Relaxed structures: Fm-3m LaSb(100) on C2/c Y2SiO5(10-1)

4 cells of LaSb(100) on 1 of Y2SiO5(10-1), with [001] along [010]; the film is strained by +2.5% and −4.5% in the plane and +0.6% along its normal. The learned potential PET-MAD placed the film on the substrate, for up to three pairs of terminations. DFT then relaxed up to 6 Å on each side of the interface, with the rest of the substrate held and the rest of the film rigid, and the same atoms of each slab alone.

The interface (16 La, 80 O, 16 Sb, 16 Si and 32 Y atoms), relaxed in r2SCAN+rVV10:
160
Lattice="6.704 0 0 0 12.4875 0 0 0 44.8" pbc="T T F"
O 2.984 3.178 6.621
O 0.395 9.418 6.595
O 1.784 0.654 6.757
O 1.585 6.897 6.761
Y 1.71 4.808 7.32
Y 1.655 11.051 7.314
Si 2.59 1.858 7.47
Si 0.768 8.102 7.459
O 6.327 4.35 7.55
O 3.739 10.589 7.551
O 3.911 1.316 8.308
Y 5.967 2.315 8.264
O 6.143 7.563 8.286
Y 4.083 8.552 8.266
O 1.522 2.506 8.585
O 1.824 8.751 8.586
O 6.327 0.091 8.952
O 3.731 6.327 8.952
Y 5.83 5.545 9.356
Y 4.233 11.784 9.36
O 1.383 5.298 9.533
O 1.971 11.54 9.529
O 5.968 3.351 10.146
O 4.085 9.591 10.148
Si 2.751 5.924 10.193
Si 0.605 12.168 10.189
Y 1.646 3.095 10.723
Y 1.706 9.342 10.723
O 3.372 4.613 10.928
O 6.68 10.858 10.92
O 0.918 0.916 11.159
O 2.44 7.162 11.159
O 5.743 5.852 11.677
O 4.314 12.095 11.679
O 3.344 2.121 11.964
O 0.009 8.365 11.964
Y 5.062 3.652 12.155
Y 4.994 9.896 12.155
O 0.649 3.321 12.635
O 2.703 9.565 12.635
Si 3.963 0.807 12.706
Si 6.093 7.051 12.706
Y 0.849 1.166 13.378
Y 2.503 7.409 13.378
O 5.29 1.431 13.45
O 4.766 7.675 13.45
O 2.914 0.32 13.853
O 0.438 6.564 13.853
O 2.914 5.276 14.053
O 0.438 11.52 14.053
O 5.29 4.165 14.455
Y 0.849 4.43 14.528
O 4.766 10.408 14.455
Y 2.503 10.674 14.528
Si 3.963 4.789 15.199
Si 6.093 11.032 15.199
O 0.649 2.274 15.27
O 2.703 8.518 15.27
Y 5.062 1.943 15.751
Y 4.994 8.187 15.751
O 3.344 3.474 15.942
O 0.009 9.718 15.942
O 4.334 6.005 16.192
O 5.722 12.249 16.192
O 0.982 4.715 16.779
O 2.37 10.959 16.779
O 3.361 1.002 17.03
O 6.695 7.246 17.03
Y 1.642 2.533 17.221
Y 1.71 8.777 17.221
O 6.055 2.202 17.701
O 4.001 8.446 17.701
Si 0.611 5.932 17.773
Si 2.741 12.175 17.773
Y 5.855 0.046 18.444
Y 4.201 6.29 18.444
O 1.414 0.312 18.517
O 1.938 6.556 18.517
O 6.266 5.444 18.919
O 3.79 11.688 18.919
O 3.79 4.157 19.119
O 6.266 10.4 19.119
O 1.414 3.046 19.521
O 1.938 9.289 19.521
Y 5.855 3.311 19.594
Y 4.201 9.555 19.594
O 6.055 1.155 20.337
Si 2.741 3.669 20.265
O 4.001 7.399 20.337
Si 0.611 9.913 20.265
Y 1.642 0.824 20.817
Y 1.71 7.068 20.817
O 3.379 2.341 20.976
O 6.677 8.585 20.977
O 2.371 4.879 21.272
O 0.982 11.123 21.272
O 5.8 3.549 21.834
O 4.256 9.793 21.834
Y 5.081 1.373 22.248
O 0.06 6.093 22.152
Y 4.975 7.616 22.248
O 3.292 12.336 22.153
O 0.717 1.147 22.824
Si 6.036 4.79 22.818
O 2.636 7.39 22.824
Si 4.021 11.034 22.819
O 4.632 5.432 23.368
O 5.425 11.676 23.368
Y 2.337 5.269 23.564
Y 1.016 11.513 23.563
O 2.809 3.151 24.148
O 0.232 4.394 24.132
O 0.544 9.395 24.147
O 3.121 10.637 24.133
O 5.207 1.835 24.462
O 4.851 8.079 24.462
Y 0.813 2.198 24.779
Y 2.54 8.442 24.779
Si 3.894 2.522 25.186
Si 6.164 8.766 25.185
O 0.485 0.083 25.502
O 2.868 6.327 25.502
Y 5.058 5.885 25.611
Y 5 12.129 25.611
O 3.136 1.189 25.784
O 0.218 7.434 25.783
O 4.529 3.704 26.103
O 5.53 9.948 26.103
La 1.675 0.219 27.791
La 1.68 6.463 27.79
Sb 1.367 3.333 28.041
Sb 1.989 9.577 28.041
Sb 5.073 0.191 28.527
La 4.831 3.311 28.458
Sb 4.986 6.434 28.527
La 5.229 9.555 28.458
Sb 1.689 0.179 31.498
La 1.597 3.3 31.505
Sb 1.67 6.423 31.498
La 1.761 9.544 31.505
La 5.04 0.176 31.67
Sb 4.954 3.301 31.661
La 5.024 6.42 31.67
Sb 5.108 9.544 31.661
La 1.685 0.179 34.887
Sb 5.024 0.181 34.854
Sb 1.672 3.303 34.854
La 5.037 3.301 34.887
La 1.685 6.423 34.887
Sb 5.024 6.424 34.854
Sb 1.672 9.546 34.854
La 5.037 9.544 34.887
La 5.029 0.187 38.015
La 1.677 3.309 38.015
La 5.029 6.431 38.015
La 1.677 9.552 38.015
Sb 1.678 0.187 38.2
Sb 5.03 3.309 38.2
Sb 1.678 6.431 38.2
Sb 5.03 9.552 38.2

The strained slab of Fm-3m LaSb(100) alone (16 La and 16 Sb atoms), relaxed in r2SCAN+rVV10:
32
Lattice="6.704 0 0 0 12.4875 0 0 0 23.04" pbc="T T F"
Sb 5.031 0.151 6.576
Sb 1.679 3.272 6.575
Sb 5.031 6.395 6.576
Sb 1.679 9.516 6.574
La 1.679 0.15 6.702
La 5.031 3.273 6.701
La 1.679 6.394 6.702
La 5.031 9.516 6.701
Sb 1.678 0.148 9.9
La 5.033 0.148 9.86
La 1.681 3.27 9.861
Sb 5.03 3.27 9.9
Sb 1.678 6.392 9.9
La 5.033 6.392 9.86
La 1.681 9.513 9.861
Sb 5.03 9.514 9.9
Sb 5.023 0.147 13.134
Sb 1.671 3.269 13.134
Sb 5.023 6.391 13.134
Sb 1.671 9.513 13.134
La 1.684 0.145 13.167
La 5.036 3.267 13.167
La 1.684 6.389 13.167
La 5.036 9.511 13.167
La 5.028 0.153 16.295
La 1.676 3.275 16.295
La 5.028 6.397 16.295
La 1.676 9.519 16.295
Sb 1.677 0.153 16.48
Sb 5.029 3.275 16.48
Sb 1.677 6.397 16.48
Sb 5.029 9.519 16.48

The interface (16 La, 80 O, 16 Sb, 16 Si and 32 Y atoms), relaxed in r2SCAN+rVV10:
160
Lattice="6.704 0 0 0 12.4875 0 0 0 46.08" pbc="T T F"
O 3.948 6.205 7.129
O 6.107 12.444 7.131
O 1.373 5.324 7.568
O 1.976 11.562 7.565
Y 5.903 5.537 7.716
Y 4.15 11.778 7.712
Si 2.784 5.902 8.197
Si 0.568 12.144 8.198
O 6 3.556 8.322
O 4.055 9.799 8.323
Y 1.461 3.179 8.829
Y 1.892 9.421 8.829
O 0.897 0.965 9.137
O 3.217 4.616 9.137
O 2.464 7.208 9.139
O 0.14 10.86 9.144
O 5.678 5.846 9.855
O 4.377 12.091 9.851
O 3.307 2.072 9.97
O 0.044 8.314 9.971
Y 4.96 3.655 10.249
Y 5.098 9.901 10.249
Si 3.933 0.823 10.802
O 0.611 3.321 10.76
Si 6.122 7.066 10.805
O 2.741 9.565 10.76
Y 0.798 1.146 11.427
Y 2.554 7.391 11.428
O 5.234 1.468 11.561
O 4.821 7.712 11.563
O 2.868 0.327 11.921
O 0.482 6.572 11.927
O 2.921 5.271 12.163
O 0.429 11.515 12.162
O 5.29 4.165 12.566
Y 0.849 4.43 12.638
O 4.766 10.408 12.566
Y 2.503 10.674 12.638
Si 3.963 4.789 13.309
Si 6.093 11.032 13.309
O 0.649 2.274 13.381
O 2.703 8.518 13.381
Y 5.062 1.943 13.861
Y 4.994 8.187 13.861
O 3.344 3.474 14.052
O 0.009 9.718 14.052
O 4.334 6.005 14.303
O 5.722 12.249 14.303
O 0.982 4.715 14.89
O 2.37 10.959 14.89
O 3.361 1.002 15.14
O 6.695 7.246 15.14
Y 1.642 2.533 15.332
Y 1.71 8.777 15.332
O 6.055 2.202 15.812
O 4.001 8.446 15.812
Si 0.611 5.932 15.883
Si 2.741 12.175 15.883
Y 5.855 0.046 16.555
O 1.414 0.312 16.627
Y 4.201 6.29 16.555
O 1.938 6.556 16.627
O 6.266 5.444 17.029
O 3.79 11.688 17.029
O 3.79 4.157 17.229
O 6.266 10.4 17.229
O 1.414 3.046 17.632
O 1.938 9.289 17.632
Y 5.855 3.311 17.704
Y 4.201 9.555 17.704
O 6.055 1.155 18.447
Si 2.741 3.669 18.376
O 4.001 7.399 18.447
Si 0.611 9.913 18.376
Y 1.642 0.824 18.927
Y 1.71 7.068 18.927
O 3.361 2.355 19.118
O 6.695 8.599 19.118
O 2.37 4.886 19.369
O 0.982 11.13 19.369
O 5.722 3.596 19.956
O 4.334 9.84 19.956
O 0.009 6.127 20.207
O 3.344 12.37 20.207
Y 5.062 1.414 20.398
Y 4.994 7.658 20.398
O 0.649 1.083 20.878
Si 6.093 4.812 20.949
O 2.703 7.327 20.878
Si 3.963 11.056 20.949
Y 2.534 5.164 21.631
Y 0.818 11.407 21.631
O 4.791 5.45 21.73
O 5.265 11.694 21.73
O 0.49 4.31 22.034
O 2.862 10.553 22.034
O 2.95 2.938 22.238
O 0.402 9.181 22.236
O 5.319 1.949 22.729
Y 0.87 2.214 22.724
O 4.736 8.194 22.73
Y 2.481 8.457 22.724
Si 3.992 2.598 23.437
Si 6.064 8.842 23.436
O 0.729 0.081 23.534
O 2.623 6.324 23.534
Y 4.881 6.076 24.083
Y 5.176 12.32 24.083
O 4.231 3.933 24.3
O 5.828 10.177 24.299
O 3.518 1.394 24.431
O 6.539 7.638 24.431
O 1.115 2.532 24.925
O 2.236 8.776 24.925
O 6.665 5.022 25.02
O 3.392 11.265 25.018
Y 1.731 0.321 25.503
Y 1.622 6.565 25.503
Si 0.407 3.676 25.823
Si 2.947 9.919 25.823
O 3.862 6.109 26.124
O 6.196 12.353 26.124
Y 3.817 3.934 26.489
Y 6.242 10.176 26.488
O 5.874 2.963 26.598
O 4.185 9.206 26.596
O 1.605 4.374 26.754
O 1.75 10.617 26.754
La 5.587 1.154 28.252
La 4.471 7.399 28.253
Sb 2.177 1.372 28.573
Sb 1.176 7.615 28.574
La 1.273 4.478 29.198
La 2.079 10.722 29.198
Sb 4.709 4.404 29.312
Sb 5.346 10.647 29.311
La 1.766 1.374 32.323
Sb 5.141 1.381 32.305
La 1.588 7.618 32.323
Sb 4.914 7.625 32.306
Sb 1.587 4.495 32.396
La 4.937 4.511 32.421
Sb 1.764 10.739 32.396
La 5.121 10.754 32.421
Sb 1.668 1.375 35.619
Sb 5.02 4.497 35.619
Sb 1.668 7.618 35.619
Sb 5.02 10.74 35.619
La 5.033 1.373 35.652
La 1.681 4.495 35.652
La 5.033 7.616 35.652
La 1.681 10.738 35.652
La 1.673 1.381 38.78
La 5.025 4.503 38.78
La 1.673 7.625 38.78
La 5.025 10.746 38.78
Sb 5.026 1.381 38.965
Sb 1.674 4.503 38.965
Sb 5.026 7.625 38.965
Sb 1.674 10.746 38.965
